Relaxed structures from a DFT study of IrCl(CO)3 adsorbed on Al/Ir-terminated IrAl(110)

They can include metastable forms and reference structures, such as a clean host or a free molecule. Learned potentials proposed many of the starting structures, and made any amorphous part.

A slab (Al32C3ClIr33O3), relaxed in rev-vdW-DF2 with the first 32 atoms held:
72
Lattice="10.4141 0 0 -3.4714 9.8185 0 0 0 25" pbc="T T F"
Ir 0.868 1.227 6
Al 3.471 1.227 6
Ir 6.075 1.227 6
Al 8.678 1.227 6
Al 0 3.682 6
Ir 2.603 3.682 6
Al 5.207 3.682 6
Ir 7.81 3.682 6
Ir -0.868 6.136 6
Al 1.736 6.136 6
Ir 4.339 6.136 6
Al 6.943 6.136 6
Al -1.736 8.591 6
Ir 0.868 8.591 6
Al 3.471 8.591 6
Ir 6.075 8.591 6
Al 0 0 8.126
Ir 2.603 0 8.126
Al 5.207 0 8.126
Ir 7.81 0 8.126
Ir -0.868 2.455 8.126
Al 1.736 2.455 8.126
Ir 4.339 2.455 8.126
Al 6.943 2.455 8.126
Al -1.736 4.909 8.126
Ir 0.868 4.909 8.126
Al 3.471 4.909 8.126
Ir 6.075 4.909 8.126
Ir -2.603 7.364 8.126
Al 0 7.364 8.126
Ir 2.603 7.364 8.126
Al 5.207 7.364 8.126
Ir 0.876 1.224 10.193
Al 3.478 1.239 10.25
Ir 6.073 1.229 10.191
Al 8.678 1.216 10.235
Ir 2.581 3.695 10.206
Ir 7.775 3.692 10.211
Ir 4.37 6.124 10.237
Ir -0.89 6.152 10.247
Ir 0.866 8.595 10.187
Ir 6.117 8.559 10.229
Al -0.004 3.675 10.275
Al 5.196 3.67 10.278
Al 1.734 6.139 10.252
Al 6.939 6.136 10.312
Al -1.721 8.609 10.281
Al 3.49 8.599 10.262
Ir 9.533 2.382 12.249
Ir 2.593 7.38 12.233
Ir 7.828 0.03 12.265
Ir 2.657 0.051 12.267
Ir 4.34 2.421 12.276
Ir 0.973 4.867 12.305
Al -1.673 4.79 12.362
Al 3.502 4.873 12.433
Ir 6.106 4.902 12.418
Ir -2.568 7.444 12.439
Al 0.002 0.01 12.511
Al 1.729 2.433 12.537
Al 0.036 7.411 12.477
Al 5.253 0.01 12.551
Al 6.93 2.424 12.561
Al 5.109 7.482 12.691
C 5.9 5.808 14.186
Cl 0.096 5.69 14.509
C -2.42 7.691 14.464
Ir 7.789 5.665 14.603
O 5.073 6.676 14.559
O -2.298 8.545 15.275
C 7.831 5.163 16.427
O 7.863 4.83 17.531

A slab (Al32C3ClIr33O3), relaxed in rev-vdW-DF2 with the first 32 atoms held:
72
Lattice="10.4141 0 0 -3.4714 9.8185 0 0 0 25" pbc="T T F"
Ir 0.868 1.227 6
Al 3.471 1.227 6
Ir 6.075 1.227 6
Al 8.678 1.227 6
Al 0 3.682 6
Ir 2.603 3.682 6
Al 5.207 3.682 6
Ir 7.81 3.682 6
Ir -0.868 6.136 6
Al 1.736 6.136 6
Ir 4.339 6.136 6
Al 6.943 6.136 6
Al -1.736 8.591 6
Ir 0.868 8.591 6
Al 3.471 8.591 6
Ir 6.075 8.591 6
Al 0 0 8.126
Ir 2.603 0 8.126
Al 5.207 0 8.126
Ir 7.81 0 8.126
Ir -0.868 2.455 8.126
Al 1.736 2.455 8.126
Ir 4.339 2.455 8.126
Al 6.943 2.455 8.126
Al -1.736 4.909 8.126
Ir 0.868 4.909 8.126
Al 3.471 4.909 8.126
Ir 6.075 4.909 8.126
Ir -2.603 7.364 8.126
Al 0 7.364 8.126
Ir 2.603 7.364 8.126
Al 5.207 7.364 8.126
Ir 0.867 1.231 10.195
Al 3.467 1.228 10.236
Ir 6.075 1.225 10.189
Al 8.677 1.225 10.245
Ir 2.571 3.69 10.199
Ir 7.776 3.712 10.233
Al 1.731 6.145 10.244
Ir 4.374 6.105 10.213
Ir 0.868 8.586 10.203
Ir 6.118 8.569 10.22
Al -0.012 3.684 10.293
Al 5.189 3.658 10.268
Al 6.947 6.14 10.317
Ir -0.896 6.158 10.268
Al -1.723 8.613 10.283
Al 3.494 8.601 10.261
Ir 4.307 2.398 12.249
Ir 2.652 7.368 12.225
Ir 7.832 0.03 12.273
Ir 2.645 0.058 12.264
Ir 9.513 2.403 12.266
Ir 0.99 4.913 12.296
Al 3.476 4.868 12.446
Ir 5.97 4.87 12.429
Ir -2.616 7.468 12.448
Al 0.009 0.046 12.532
Al 5.249 0.005 12.53
Al 6.916 2.412 12.493
Al 1.704 2.456 12.546
Al -1.67 4.823 12.458
Al 5.186 7.422 12.476
Al 0 7.455 12.501
Cl 0.67 6.242 14.403
C 5.812 4.651 14.49
Ir 7.537 5.671 14.492
C -2.45 7.643 14.509
O 5.009 4.272 15.273
O -2.318 8.503 15.311
C 8.297 5.106 16.109
O -1.593 4.712 17.059

A slab (Al32C3ClIr33O3), relaxed in rev-vdW-DF2 with the first 32 atoms held:
72
Lattice="10.4141 0 0 -3.4714 9.8185 0 0 0 25" pbc="T T F"
Ir 0.868 1.227 6
Al 3.471 1.227 6
Ir 6.075 1.227 6
Al 8.678 1.227 6
Al 0 3.682 6
Ir 2.603 3.682 6
Al 5.207 3.682 6
Ir 7.81 3.682 6
Ir -0.868 6.136 6
Al 1.736 6.136 6
Ir 4.339 6.136 6
Al 6.943 6.136 6
Al -1.736 8.591 6
Ir 0.868 8.591 6
Al 3.471 8.591 6
Ir 6.075 8.591 6
Al 0 0 8.126
Ir 2.603 0 8.126
Al 5.207 0 8.126
Ir 7.81 0 8.126
Ir -0.868 2.455 8.126
Al 1.736 2.455 8.126
Ir 4.339 2.455 8.126
Al 6.943 2.455 8.126
Al -1.736 4.909 8.126
Ir 0.868 4.909 8.126
Al 3.471 4.909 8.126
Ir 6.075 4.909 8.126
Ir -2.603 7.364 8.126
Al 0 7.364 8.126
Ir 2.603 7.364 8.126
Al 5.207 7.364 8.126
Ir 0.868 1.222 10.203
Ir 6.117 1.205 10.219
Al -0.005 3.683 10.236
Ir 2.603 3.68 10.189
Al 5.205 3.679 10.245
Ir 7.81 3.686 10.195
Ir -0.901 6.144 10.2
Ir 4.304 6.167 10.233
Al -1.741 8.6 10.245
Ir 0.903 8.559 10.213
Al 3.494 1.237 10.26
Al 8.691 1.249 10.283
Al 1.717 6.112 10.268
Al 6.93 6.139 10.293
Al 3.475 8.595 10.317
Ir 6.047 8.613 10.268
Ir 2.652 0.006 12.224
Ir 0.835 4.853 12.249
Ir -0.827 2.512 12.264
Ir 4.359 2.484 12.273
Ir 6.04 4.858 12.266
Ir -2.481 7.369 12.296
Ir 7.798 0.105 12.447
Al 0.003 7.324 12.446
Ir 2.498 7.324 12.428
Al 0.001 0.091 12.502
Al 5.185 0.058 12.476
Al 1.777 2.46 12.531
Al 6.95 2.501 12.533
Al 3.444 4.866 12.494
Al 8.646 4.911 12.546
Al 5.272 7.279 12.458
Cl -2.813 8.689 14.405
C 7.96 0.282 14.508
C 2.341 7.103 14.49
Ir 4.062 8.128 14.492
O 8.089 1.142 15.309
O 1.54 6.72 15.273
C 4.816 7.568 16.114
O 5.334 7.181 17.07

A slab (Al32C3ClIr33O3), relaxed in rev-vdW-DF2 with the first 32 atoms held:
72
Lattice="10.4141 0 0 -3.4714 9.8185 0 0 0 25" pbc="T T F"
Ir 0.868 1.227 6
Al 3.471 1.227 6
Ir 6.075 1.227 6
Al 8.678 1.227 6
Al 0 3.682 6
Ir 2.603 3.682 6
Al 5.207 3.682 6
Ir 7.81 3.682 6
Ir -0.868 6.136 6
Al 1.736 6.136 6
Ir 4.339 6.136 6
Al 6.943 6.136 6
Al -1.736 8.591 6
Ir 0.868 8.591 6
Al 3.471 8.591 6
Ir 6.075 8.591 6
Al 0 0 8.126
Ir 2.603 0 8.126
Al 5.207 0 8.126
Ir 7.81 0 8.126
Ir -0.868 2.455 8.126
Al 1.736 2.455 8.126
Ir 4.339 2.455 8.126
Al 6.943 2.455 8.126
Al -1.736 4.909 8.126
Ir 0.868 4.909 8.126
Al 3.471 4.909 8.126
Ir 6.075 4.909 8.126
Ir -2.603 7.364 8.126
Al 0 7.364 8.126
Ir 2.603 7.364 8.126
Al 5.207 7.364 8.126
Ir 0.863 1.226 10.195
Ir 2.638 3.649 10.22
Al 0.001 3.684 10.245
Ir 7.77 3.704 10.233
Ir -0.866 6.137 10.19
Ir 4.38 6.114 10.213
Al -1.739 8.595 10.236
Ir 0.873 8.593 10.203
Al 3.461 8.593 10.245
Ir 6.056 8.619 10.2
Al 3.455 1.208 10.282
Ir 6.045 1.247 10.268
Al 8.672 1.238 10.293
Al 5.205 3.677 10.317
Al 1.734 6.112 10.26
Al 6.959 6.161 10.268
Ir 2.614 7.316 12.224
Ir -2.561 7.413 12.249
Ir -0.832 2.503 12.266
Ir 0.847 4.88 12.273
Ir 4.376 9.702 12.297
Ir -0.909 9.76 12.264
Ir 4.235 2.431 12.446
Ir 6.077 5.02 12.429
Al 5.246 7.373 12.446
Al 10.402 0.029 12.546
Al 1.693 2.432 12.532
Al 7.044 2.421 12.46
Al -1.704 4.949 12.493
Al 3.41 4.91 12.477
Al 0.008 7.322 12.531
Al 1.65 9.787 12.501
Cl 3.017 9.57 14.404
C 4.117 2.219 14.506
Ir 5.834 3.278 14.493
C 6.236 5.24 14.492
O 3.344 1.81 15.304
O 6.335 6.124 15.274
C 6.61 2.754 16.116
O 7.147 2.395 17.072
